Relaxed structures from a DFT study of MeSO3H adsorbed on hydroxylated monoclinic HfO2(-111), with 2.3 terminal OH and 2.3 bridging OH per nm²

They can include metastable forms and reference structures, such as a clean host or a free molecule. Learned potentials proposed many of the starting structures, and made any amorphous part.

A slab (CH16Hf36O81S), relaxed in r2SCAN+rVV10 with the first 45 atoms held:
135
Lattice="11.8704 0 0 -4.9449 11.0328 0 0 0 32" pbc="T T F"
H 5.751 0.775 5.004
H 0.148 4.439 5
H 6.411 8.122 5.001
O 6.536 0.742 5.556
O 0.933 4.409 5.553
O 7.196 8.091 5.554
H 7.313 2.317 5.789
H 1.708 5.995 5.787
H -3.897 9.674 5.787
O 7.827 3.063 6.194
O 2.221 6.74 6.193
O -3.384 10.418 6.194
O 10.59 0.437 6.717
O 4.985 4.115 6.717
O -0.62 7.793 6.717
O 4.18 0.523 6.891
O -1.425 4.201 6.891
O 4.84 7.878 6.891
O 1.743 1.992 7.309
Hf 9.5 2.307 7.263
O 8.008 5.67 7.308
Hf 3.895 5.984 7.263
O 2.403 9.348 7.307
Hf -1.71 9.662 7.263
Hf 6.26 0.164 7.485
O 8.253 0.694 7.528
Hf 3.756 2.563 7.468
Hf 0.655 3.841 7.484
O 2.648 4.372 7.528
Hf -1.849 6.241 7.467
Hf 6.92 7.519 7.484
O -2.957 8.05 7.527
Hf 4.416 9.918 7.467
Hf 0.508 0.409 7.787
Hf 6.774 4.087 7.787
Hf 1.168 7.764 7.787
O 5.817 2.115 8.188
O 0.213 5.793 8.187
O 6.478 9.47 8.187
O -0.555 2.245 8.378
O 5.71 5.923 8.378
O 0.104 9.6 8.378
O 8.502 3.201 8.729
O 2.897 6.879 8.728
O -2.708 10.556 8.728
O 3.698 2.769 9.434
O -1.904 6.446 9.436
O 4.36 10.121 9.434
O 6.616 0.143 9.785
O 1.005 3.831 9.795
O 7.277 7.507 9.79
O 0.205 0.302 9.942
O 6.466 3.974 9.936
O 0.867 7.655 9.941
Hf 5.491 1.978 10.293
Hf -0.121 5.66 10.311
Hf 6.154 9.332 10.294
Hf 5.993 5.959 10.53
Hf 0.395 9.632 10.546
O 4.226 0.414 10.611
Hf -0.27 2.283 10.57
O -1.384 4.087 10.615
O 4.882 7.769 10.607
O 9.627 1.671 10.678
O 4.018 5.36 10.67
O -1.582 9.041 10.678
Hf -2.699 10.857 10.745
Hf 8.518 3.479 10.75
Hf 2.904 7.169 10.753
Hf 8.362 0.111 10.986
Hf 2.752 3.801 10.985
Hf -2.832 7.476 10.991
O 1.771 1.804 11.345
O 8.026 5.464 11.335
O 2.436 9.143 11.361
O 7.235 1.942 11.501
O 1.628 5.63 11.517
O -3.973 9.313 11.505
O 4.55 3.007 11.845
O -1.055 6.673 11.87
O 5.21 10.348 11.852
O -0.285 2.542 12.608
O 5.964 6.222 12.569
O 0.393 9.903 12.573
O 8.814 3.495 12.919
O 3.21 7.192 12.932
O -2.4 10.888 12.905
O 2.433 3.669 13.087
O -3.188 7.349 13.072
O 3.091 11.011 13.088
Hf 7.708 5.34 13.436
Hf 1.473 1.679 13.494
Hf 2.133 9.034 13.512
O 5.605 1.398 13.739
Hf 7.6 1.922 13.8
Hf 4.496 3.207 13.806
O -0.026 5.069 13.812
Hf 1.967 5.601 13.822
O 6.258 8.734 13.772
Hf -3.617 9.289 13.776
Hf 5.157 10.558 13.815
Hf -1.123 6.908 13.872
O 0.245 0.083 13.989
O 6.506 3.773 14.001
Hf 4.998 7.132 14.048
O 0.906 7.455 13.98
Hf -0.596 10.833 14.026
Hf -1.264 3.463 14.134
O 9.667 1.546 14.431
O 4.069 5.245 14.437
O -1.551 8.952 14.389
O 9.436 5.343 14.488
O 3.276 1.661 14.566
O 3.921 9.01 14.584
O 0.495 2.655 15.078
O 6.748 6.385 15.123
O 1.079 10.073 15.101
H 7.224 7.219 15.415
H 0.977 3.386 15.53
H 1.594 10.822 15.499
O 7.309 1.367 15.743
O -3.869 8.654 15.717
O 1.75 5.03 15.777
H 2.608 4.966 16.209
O -0.947 6.59 16.235
H -3.041 8.591 16.201
H 8.123 1.312 16.251
O -1.288 4.108 16.436
H 8.293 5.744 16.354
S -1.531 5.455 16.927
O 8.815 5.686 17.194
H 0.136 5.355 18.487
C -0.94 5.502 18.571
H -1.171 6.477 18.993
H -1.407 4.696 19.13

A slab (CH16Hf36O81S), relaxed in r2SCAN+rVV10 with the first 45 atoms held:
135
Lattice="11.8704 0 0 -4.9449 11.0328 0 0 0 32" pbc="T T F"
H 5.751 0.775 5.004
H 0.148 4.439 5
H 6.411 8.122 5.001
O 6.536 0.742 5.556
O 0.933 4.409 5.553
O 7.196 8.091 5.554
H 7.313 2.317 5.789
H 1.708 5.995 5.787
H -3.897 9.674 5.787
O 7.827 3.063 6.194
O 2.221 6.74 6.193
O -3.384 10.418 6.194
O 10.59 0.437 6.717
O 4.985 4.115 6.717
O -0.62 7.793 6.717
O 4.18 0.523 6.891
O -1.425 4.201 6.891
O 4.84 7.878 6.891
O 1.743 1.992 7.309
Hf 9.5 2.307 7.263
O 8.008 5.67 7.308
Hf 3.895 5.984 7.263
O 2.403 9.348 7.307
Hf -1.71 9.662 7.263
Hf 6.26 0.164 7.485
O 8.253 0.694 7.528
Hf 3.756 2.563 7.468
Hf 0.655 3.841 7.484
O 2.648 4.372 7.528
Hf -1.849 6.241 7.467
Hf 6.92 7.519 7.484
O -2.957 8.05 7.527
Hf 4.416 9.918 7.467
Hf 0.508 0.409 7.787
Hf 6.774 4.087 7.787
Hf 1.168 7.764 7.787
O 5.817 2.115 8.188
O 0.213 5.793 8.187
O 6.478 9.47 8.187
O -0.555 2.245 8.378
O 5.71 5.923 8.378
O 0.104 9.6 8.378
O 8.502 3.201 8.729
O 2.897 6.879 8.728
O -2.708 10.556 8.728
O 3.701 2.768 9.441
O -1.903 6.449 9.432
O 4.361 10.123 9.431
O 6.609 0.165 9.806
O 1.015 3.825 9.796
O 7.277 7.502 9.779
O 0.2 0.297 9.937
O 6.473 3.975 9.944
O 0.863 7.657 9.943
Hf 5.47 1.988 10.317
Hf -0.105 5.659 10.294
Hf 6.157 9.328 10.29
Hf -0.271 2.28 10.537
Hf 5.998 5.957 10.544
O 4.217 0.409 10.613
O -1.382 4.095 10.591
O 4.883 7.767 10.597
Hf 0.389 9.644 10.585
O 9.616 1.684 10.671
Hf 8.521 3.512 10.736
O 4.027 5.353 10.686
Hf 2.906 7.169 10.743
O -1.579 9.032 10.689
Hf -2.696 10.839 10.76
Hf 8.366 0.11 10.971
Hf 2.773 3.79 11.009
Hf -2.847 7.473 10.981
O 8.04 5.48 11.347
O 2.435 9.149 11.331
O 1.752 1.785 11.353
O 7.242 1.965 11.537
O 1.633 5.631 11.507
O -3.978 9.298 11.497
O -1.056 6.672 11.849
O 5.209 10.35 11.841
O 4.539 2.961 11.89
O -0.323 2.542 12.573
O 6 6.255 12.565
O 0.404 9.93 12.623
O 8.829 3.54 12.899
O 3.205 7.205 12.904
O -2.404 10.841 12.932
O 2.407 3.676 13.085
O -3.173 7.345 13.082
O 3.087 11.013 13.072
Hf 1.434 1.665 13.466
Hf 7.737 5.378 13.497
Hf 2.141 9.018 13.475
Hf 7.604 1.963 13.683
O 6.264 8.75 13.747
O -0.016 5.058 13.767
Hf 1.985 5.601 13.794
Hf -1.111 6.893 13.812
Hf -3.61 9.28 13.811
Hf 5.149 10.553 13.803
O 5.658 1.388 13.883
Hf 4.477 3.224 13.915
O 6.503 3.799 13.882
O 0.223 0.094 14.004
Hf 5.009 7.153 14.033
O 0.909 7.426 13.991
Hf -1.267 3.476 14.055
Hf -0.611 10.855 14.169
O 9.585 1.543 14.419
O 3.197 1.663 14.431
O 4.055 5.271 14.405
O -1.536 8.904 14.433
O -2.348 5.343 14.574
O 3.931 9.004 14.569
O 0.407 2.702 15.104
O 6.686 6.388 15.097
O 1.185 9.984 15.058
H 0.927 3.472 15.465
H 7.201 7.131 15.506
O 1.729 4.969 15.729
O -3.901 8.712 15.745
O 7.536 2.393 15.896
H 1.184 9.736 15.985
H 6.646 2.671 16.205
O 4.844 2.791 16.176
H 2.557 4.911 16.215
O 4.326 0.354 16.347
H -3.1 8.676 16.276
H 7.914 1.802 16.556
H 2.197 2.086 16.878
S 4.491 1.641 17.074
C 2.894 2.016 17.712
O 5.44 1.534 18.147
H 2.96 2.957 18.254
H 2.613 1.206 18.382

A slab (CH16Hf36O81S), relaxed in r2SCAN+rVV10 with the first 45 atoms held:
135
Lattice="11.8704 0 0 -4.9449 11.0328 0 0 0 32" pbc="T T F"
H 5.751 0.775 5.004
H 0.148 4.439 5
H 6.411 8.122 5.001
O 6.536 0.742 5.556
O 0.933 4.409 5.553
O 7.196 8.091 5.554
H 7.313 2.317 5.789
H 1.708 5.995 5.787
H -3.897 9.674 5.787
O 7.827 3.063 6.194
O 2.221 6.74 6.193
O -3.384 10.418 6.194
O 10.59 0.437 6.717
O 4.985 4.115 6.717
O -0.62 7.793 6.717
O 4.18 0.523 6.891
O -1.425 4.201 6.891
O 4.84 7.878 6.891
O 1.743 1.992 7.309
Hf 9.5 2.307 7.263
O 8.008 5.67 7.308
Hf 3.895 5.984 7.263
O 2.403 9.348 7.307
Hf -1.71 9.662 7.263
Hf 6.26 0.164 7.485
O 8.253 0.694 7.528
Hf 3.756 2.563 7.468
Hf 0.655 3.841 7.484
O 2.648 4.372 7.528
Hf -1.849 6.241 7.467
Hf 6.92 7.519 7.484
O -2.957 8.05 7.527
Hf 4.416 9.918 7.467
Hf 0.508 0.409 7.787
Hf 6.774 4.087 7.787
Hf 1.168 7.764 7.787
O 5.817 2.115 8.188
O 0.213 5.793 8.187
O 6.478 9.47 8.187
O -0.555 2.245 8.378
O 5.71 5.923 8.378
O 0.104 9.6 8.378
O 8.502 3.201 8.729
O 2.897 6.879 8.728
O -2.708 10.556 8.728
O 3.698 2.768 9.432
O -1.903 6.447 9.441
O 4.363 10.126 9.432
O 6.616 0.143 9.777
O 1.005 3.843 9.806
O 7.282 7.503 9.796
O 0.204 0.303 9.944
O 6.464 3.975 9.937
O 0.869 7.652 9.944
Hf 5.495 1.971 10.289
Hf -0.135 5.667 10.319
Hf 6.162 9.336 10.294
Hf 5.996 5.958 10.532
Hf 0.393 9.633 10.545
O 4.224 0.412 10.601
Hf -0.271 2.29 10.583
O -1.388 4.087 10.613
O 4.882 7.773 10.59
O 9.633 1.675 10.688
O 4.01 5.362 10.671
Hf 2.914 7.186 10.739
O -1.579 9.033 10.686
Hf -2.699 10.849 10.744
Hf 8.513 3.482 10.76
Hf 8.363 0.116 10.98
Hf 2.759 3.79 10.975
Hf -2.829 7.468 11.012
O 1.773 1.798 11.338
O 2.435 9.155 11.35
O 8.021 5.462 11.35
O 7.229 1.938 11.492
O 1.632 5.639 11.544
O -3.971 9.312 11.506
O 4.548 2.997 11.839
O 5.21 10.35 11.849
O -1.059 6.644 11.893
O -0.254 2.586 12.623
O 5.949 6.227 12.562
O 0.394 9.922 12.568
O 8.8 3.468 12.921
O 3.222 7.213 12.903
O -2.4 10.889 12.905
O 2.434 3.665 13.082
O -3.196 7.36 13.086
O 3.094 11.021 13.081
Hf 1.481 1.668 13.482
Hf 7.697 5.341 13.462
Hf 2.133 9.053 13.502
O 5.601 1.394 13.738
Hf 1.984 5.639 13.703
Hf 7.598 1.92 13.806
Hf 4.494 3.195 13.799
O 6.254 8.744 13.766
Hf -3.616 9.283 13.795
Hf 5.156 10.572 13.811
O 0.05 5.072 13.91
Hf -1.126 6.908 13.925
O 0.911 7.47 13.915
O 0.249 0.076 13.99
O 6.49 3.768 13.999
Hf 5.008 7.16 14.041
Hf -0.597 10.829 14.033
Hf -1.281 3.495 14.159
O 9.671 1.549 14.437
O 4.017 5.232 14.424
O 9.467 5.326 14.383
O -1.548 8.958 14.403
O 3.271 1.653 14.576
O 3.921 9.021 14.575
O 0.505 2.629 15.063
O 6.675 6.38 15.096
O 1.084 10.072 15.096
H 7.204 7.141 15.463
H 1.598 10.817 15.504
O 7.304 1.361 15.745
O -3.869 8.647 15.729
O 2.052 5.677 15.94
H 0.537 2.409 15.996
H 2.913 5.324 16.193
O -0.946 6.534 16.163
H -3.035 8.567 16.204
H 8.108 1.327 16.271
O -1.348 4.071 16.35
H 1.395 5.552 16.669
S -1.018 5.343 17.036
H 8.601 5.733 17.495
O 0.196 5.216 17.825
C -2.377 5.635 18.113
H -2.181 6.554 18.662
H 9.405 4.788 18.79

A slab (CH16Hf36O81S), relaxed in r2SCAN+rVV10 with the first 45 atoms held:
135
Lattice="11.8704 0 0 -4.9449 11.0328 0 0 0 32" pbc="T T F"
H 5.751 0.775 5.004
H 0.148 4.439 5
H 6.411 8.122 5.001
O 6.536 0.742 5.556
O 0.933 4.409 5.553
O 7.196 8.091 5.554
H 7.313 2.317 5.789
H 1.708 5.995 5.787
H -3.897 9.674 5.787
O 7.827 3.063 6.194
O 2.221 6.74 6.193
O -3.384 10.418 6.194
O 10.59 0.437 6.717
O 4.985 4.115 6.717
O -0.62 7.793 6.717
O 4.18 0.523 6.891
O -1.425 4.201 6.891
O 4.84 7.878 6.891
O 1.743 1.992 7.309
Hf 9.5 2.307 7.263
O 8.008 5.67 7.308
Hf 3.895 5.984 7.263
O 2.403 9.348 7.307
Hf -1.71 9.662 7.263
Hf 6.26 0.164 7.485
O 8.253 0.694 7.528
Hf 3.756 2.563 7.468
Hf 0.655 3.841 7.484
O 2.648 4.372 7.528
Hf -1.849 6.241 7.467
Hf 6.92 7.519 7.484
O -2.957 8.05 7.527
Hf 4.416 9.918 7.467
Hf 0.508 0.409 7.787
Hf 6.774 4.087 7.787
Hf 1.168 7.764 7.787
O 5.817 2.115 8.188
O 0.213 5.793 8.187
O 6.478 9.47 8.187
O -0.555 2.245 8.378
O 5.71 5.923 8.378
O 0.104 9.6 8.378
O 8.502 3.201 8.729
O 2.897 6.879 8.728
O -2.708 10.556 8.728
O 3.701 2.769 9.442
O -1.902 6.449 9.432
O 4.358 10.123 9.431
O 6.61 0.166 9.806
O 1.016 3.826 9.796
O 7.276 7.498 9.777
O 0.199 0.297 9.936
O 6.474 3.975 9.944
O 0.864 7.659 9.944
Hf 5.47 1.99 10.319
Hf -0.104 5.659 10.294
Hf 6.156 9.326 10.288
Hf -0.269 2.281 10.532
Hf 5.998 5.956 10.545
O 4.217 0.41 10.613
O -1.383 4.096 10.591
O 4.884 7.767 10.601
Hf 0.39 9.645 10.583
O 9.615 1.684 10.671
Hf 8.519 3.509 10.74
O 4.027 5.356 10.685
Hf 2.906 7.172 10.744
O -1.578 9.031 10.688
Hf -2.697 10.837 10.759
Hf 8.364 0.112 10.975
Hf 2.776 3.791 11.012
Hf -2.848 7.471 10.98
O 2.433 9.153 11.338
O 1.755 1.784 11.351
O 8.04 5.478 11.35
O 7.237 1.962 11.544
O 1.634 5.635 11.506
O -3.981 9.293 11.492
O -1.056 6.673 11.849
O 5.209 10.352 11.838
O 4.546 2.967 11.893
O -0.316 2.55 12.562
O 5.999 6.244 12.568
O 0.406 9.941 12.624
O 8.826 3.535 12.904
O 3.205 7.212 12.905
O -2.41 10.823 12.921
O 2.409 3.682 13.086
O -3.172 7.343 13.082
O 3.095 11.021 13.081
Hf 1.431 1.663 13.461
Hf 7.738 5.375 13.502
Hf 2.141 9.024 13.482
Hf 7.589 1.962 13.704
O 6.261 8.75 13.738
O -0.011 5.066 13.765
Hf 1.989 5.605 13.795
Hf -1.109 6.895 13.811
Hf -3.612 9.276 13.806
Hf 5.155 10.551 13.798
O 5.655 1.396 13.911
Hf 4.479 3.23 13.925
O 6.516 3.792 13.917
O 0.225 0.09 13.999
Hf -1.258 3.482 14.041
Hf 5.008 7.152 14.032
O 0.909 7.431 13.989
Hf -0.622 10.85 14.16
O 3.201 1.649 14.385
O 9.622 1.555 14.424
O 4.057 5.28 14.403
O -1.539 8.905 14.437
O -2.345 5.344 14.575
O 3.931 9.009 14.576
O 0.41 2.702 15.097
O 6.689 6.395 15.096
O 1.165 9.984 15.062
H 0.939 3.463 15.463
H 7.202 7.14 15.504
O 1.737 4.969 15.729
O -3.907 8.717 15.745
O 7.657 1.996 15.941
H 1.211 9.787 15.998
H 8.519 1.646 16.195
O 4.658 2.857 16.166
H 2.57 4.888 16.204
H -3.104 8.682 16.272
O 4.26 0.393 16.351
H 7.001 1.872 16.671
S 4.589 1.665 17.038
H 2.338 2.048 17.497
O 5.805 1.539 17.825
C 3.23 1.955 18.116
H 3.424 2.874 18.664
H 3.146 1.108 18.793

A slab (CH16Hf36O81S), relaxed in r2SCAN+rVV10 with the first 45 atoms held:
135
Lattice="11.8704 0 0 -4.9449 11.0328 0 0 0 32" pbc="T T F"
H 5.751 0.775 5.004
H 0.148 4.439 5
H 6.411 8.122 5.001
O 6.536 0.742 5.556
O 0.933 4.409 5.553
O 7.196 8.091 5.554
H 7.313 2.317 5.789
H 1.708 5.995 5.787
H -3.897 9.674 5.787
O 7.827 3.063 6.194
O 2.221 6.74 6.193
O -3.384 10.418 6.194
O 10.59 0.437 6.717
O 4.985 4.115 6.717
O -0.62 7.793 6.717
O 4.18 0.523 6.891
O -1.425 4.201 6.891
O 4.84 7.878 6.891
O 1.743 1.992 7.309
Hf 9.5 2.307 7.263
O 8.008 5.67 7.308
Hf 3.895 5.984 7.263
O 2.403 9.348 7.307
Hf -1.71 9.662 7.263
Hf 6.26 0.164 7.485
O 8.253 0.694 7.528
Hf 3.756 2.563 7.468
Hf 0.655 3.841 7.484
O 2.648 4.372 7.528
Hf -1.849 6.241 7.467
Hf 6.92 7.519 7.484
O -2.957 8.05 7.527
Hf 4.416 9.918 7.467
Hf 0.508 0.409 7.787
Hf 6.774 4.087 7.787
Hf 1.168 7.764 7.787
O 5.817 2.115 8.188
O 0.213 5.793 8.187
O 6.478 9.47 8.187
O -0.555 2.245 8.378
O 5.71 5.923 8.378
O 0.104 9.6 8.378
O 8.502 3.201 8.729
O 2.897 6.879 8.728
O -2.708 10.556 8.728
O 3.7 2.776 9.432
O -1.908 6.441 9.437
O 4.365 10.121 9.438
O 6.616 0.138 9.784
O 1.001 3.831 9.797
O 7.283 7.519 9.8
O 6.466 3.976 9.935
O 0.864 7.657 9.938
O 0.208 0.296 9.951
Hf 5.494 1.98 10.29
Hf -0.126 5.66 10.32
Hf 6.152 9.335 10.295
Hf 5.995 5.963 10.526
Hf 0.39 9.632 10.545
O 4.224 0.418 10.6
Hf -0.269 2.286 10.587
O -1.385 4.082 10.624
O 4.879 7.774 10.598
O 9.63 1.659 10.678
O 4.025 5.367 10.677
Hf 2.899 7.172 10.748
O -1.594 9.046 10.678
Hf -2.695 10.871 10.739
Hf 8.521 3.466 10.753
Hf 8.359 0.106 10.991
Hf 2.752 3.806 10.981
Hf -2.815 7.462 11
O 1.777 1.814 11.337
O 8.029 5.454 11.333
O 2.427 9.146 11.36
O 7.232 1.933 11.491
O 1.633 5.633 11.505
O -3.975 9.316 11.547
O 4.556 3.015 11.839
O -1.058 6.674 11.872
O 5.215 10.325 11.876
O -0.286 2.523 12.622
O 5.993 6.275 12.561
O 0.373 9.899 12.574
O 8.792 3.464 12.916
O 3.201 7.196 12.92
O -2.401 10.907 12.886
O 2.443 3.674 13.083
O -3.201 7.349 13.087
O 3.084 11.011 13.086
Hf 7.722 5.318 13.418
Hf 1.463 1.695 13.495
Hf 2.117 9.042 13.508
O 5.6 1.4 13.718
Hf -3.605 9.302 13.702
Hf 7.6 1.913 13.809
Hf 4.495 3.206 13.8
O -0.007 5.062 13.783
Hf 1.957 5.603 13.825
Hf 5.157 10.571 13.837
Hf -1.122 6.898 13.918
O 6.29 8.733 13.896
O 0.267 0.068 14.024
O 6.503 3.775 14.026
Hf 4.967 7.146 14.016
O 0.906 7.461 13.978
Hf -0.604 10.848 14.03
Hf -1.27 3.49 14.187
O 9.665 1.53 14.432
O 4.082 5.26 14.431
O 9.456 5.322 14.373
O -1.607 8.989 14.402
O 3.278 1.665 14.564
O 3.912 9.017 14.568
O 0.51 2.655 15.078
O 6.656 6.346 15.147
O 1.066 10.082 15.095
H 1.581 10.824 15.507
H 0.972 3.371 15.568
O 7.285 1.365 15.743
O 1.779 5.032 15.772
H 6.53 5.658 15.811
H 7.536 7.658 15.757
O -3.781 8.484 15.805
O -0.998 6.607 16.12
H 2.637 4.972 16.202
H -2.932 8.225 16.19
H 8.066 1.353 16.303
O -1.291 4.137 16.328
S -1.524 5.475 16.945
O 8.986 5.691 17.367
H 0.555 5.32 17.958
C -0.454 5.465 18.34
H -0.552 6.423 18.846
H -0.758 4.648 18.99

A slab (CH16Hf36O81S), relaxed in r2SCAN+rVV10 with the first 45 atoms held:
135
Lattice="11.8704 0 0 -4.9449 11.0328 0 0 0 32" pbc="T T F"
H 5.751 0.775 5.004
H 0.148 4.439 5
H 6.411 8.122 5.001
O 6.536 0.742 5.556
O 0.933 4.409 5.553
O 7.196 8.091 5.554
H 7.313 2.317 5.789
H 1.708 5.995 5.787
H -3.897 9.674 5.787
O 7.827 3.063 6.194
O 2.221 6.74 6.193
O -3.384 10.418 6.194
O 10.59 0.437 6.717
O 4.985 4.115 6.717
O -0.62 7.793 6.717
O 4.18 0.523 6.891
O -1.425 4.201 6.891
O 4.84 7.878 6.891
O 1.743 1.992 7.309
Hf 9.5 2.307 7.263
O 8.008 5.67 7.308
Hf 3.895 5.984 7.263
O 2.403 9.348 7.307
Hf -1.71 9.662 7.263
Hf 6.26 0.164 7.485
O 8.253 0.694 7.528
Hf 3.756 2.563 7.468
Hf 0.655 3.841 7.484
O 2.648 4.372 7.528
Hf -1.849 6.241 7.467
Hf 6.92 7.519 7.484
O -2.957 8.05 7.527
Hf 4.416 9.918 7.467
Hf 0.508 0.409 7.787
Hf 6.774 4.087 7.787
Hf 1.168 7.764 7.787
O 5.817 2.115 8.188
O 0.213 5.793 8.187
O 6.478 9.47 8.187
O -0.555 2.245 8.378
O 5.71 5.923 8.378
O 0.104 9.6 8.378
O 8.502 3.201 8.729
O 2.897 6.879 8.728
O -2.708 10.556 8.728
O 3.7 2.768 9.431
O -1.904 6.445 9.44
O 4.362 10.126 9.433
O 6.616 0.146 9.779
O 1.004 3.843 9.807
O 7.28 7.502 9.796
O 0.202 0.301 9.944
O 6.465 3.975 9.937
O 0.868 7.653 9.943
Hf 5.497 1.973 10.291
Hf -0.135 5.665 10.317
Hf 6.161 9.337 10.294
Hf 5.994 5.957 10.537
Hf 0.393 9.635 10.544
O 4.223 0.412 10.597
Hf -0.271 2.289 10.585
O -1.388 4.087 10.613
O 4.884 7.772 10.592
O 9.631 1.677 10.689
O 4.011 5.362 10.671
Hf 2.916 7.189 10.736
O -1.578 9.03 10.686
Hf -2.699 10.847 10.743
Hf 8.514 3.484 10.761
Hf 8.363 0.118 10.981
Hf 2.761 3.787 10.972
Hf -2.832 7.467 11.009
O 1.775 1.794 11.332
O 2.434 9.158 11.347
O 8.017 5.463 11.353
O 7.232 1.943 11.497
O 1.637 5.643 11.537
O -3.972 9.309 11.507
O 4.548 2.995 11.841
O 5.209 10.35 11.849
O -1.067 6.638 11.89
O -0.256 2.575 12.623
O 5.943 6.219 12.573
O 0.394 9.933 12.565
O 8.806 3.486 12.932
O 3.224 7.218 12.899
O -2.4 10.883 12.904
O 2.426 3.659 13.072
O -3.198 7.354 13.084
O 3.092 11.022 13.082
Hf 1.48 1.663 13.475
Hf 7.699 5.343 13.467
Hf 2.132 9.056 13.497
O 5.603 1.395 13.747
Hf 1.999 5.641 13.683
Hf 7.6 1.925 13.811
Hf 4.488 3.198 13.803
O 6.249 8.735 13.767
Hf -3.62 9.278 13.794
Hf 5.154 10.57 13.812
O 0.052 5.066 13.883
Hf -1.128 6.902 13.915
O 0.897 7.477 13.881
O 0.249 0.07 13.991
O 6.488 3.771 14.004
Hf -0.597 10.831 14.034
Hf 4.998 7.153 14.055
Hf -1.272 3.5 14.169
O 9.674 1.549 14.433
O 3.98 5.221 14.42
O 9.461 5.341 14.433
O -1.551 8.949 14.405
O 3.27 1.649 14.57
O 3.917 9.021 14.574
O 0.524 2.628 15.058
O 6.672 6.38 15.104
O 1.081 10.065 15.097
H 7.191 7.153 15.463
H 1.596 10.808 15.507
O 7.309 1.356 15.746
O 7.994 8.644 15.728
O 1.929 6.072 15.897
H 0.525 2.389 15.986
H 1.039 6.348 16.207
O -0.762 6.47 16.177
H -3.049 8.585 16.215
H 8.11 1.32 16.276
O -1.278 4.032 16.348
H 2.31 5.484 16.557
H 8.464 5.774 16.872
S -1.116 5.32 17.075
C 9.156 5.693 17.708
O -0.17 5.215 18.151
H -2.65 6.627 18.262
H 8.869 4.876 18.368

The free adsorbate (CH4O3S), relaxed in r2SCAN+rVV10:
9
CH4O3S
C 0.483 0.014 1.003
S 0.101 -0.176 -0.712
O 0.521 0.992 -1.425
O 0.493 -1.483 -1.117
O -1.506 -0.162 -0.673
H 0.111 0.976 1.347
H 1.567 -0.029 1.085
H 0.027 -0.807 1.55
H -1.797 0.675 -1.058
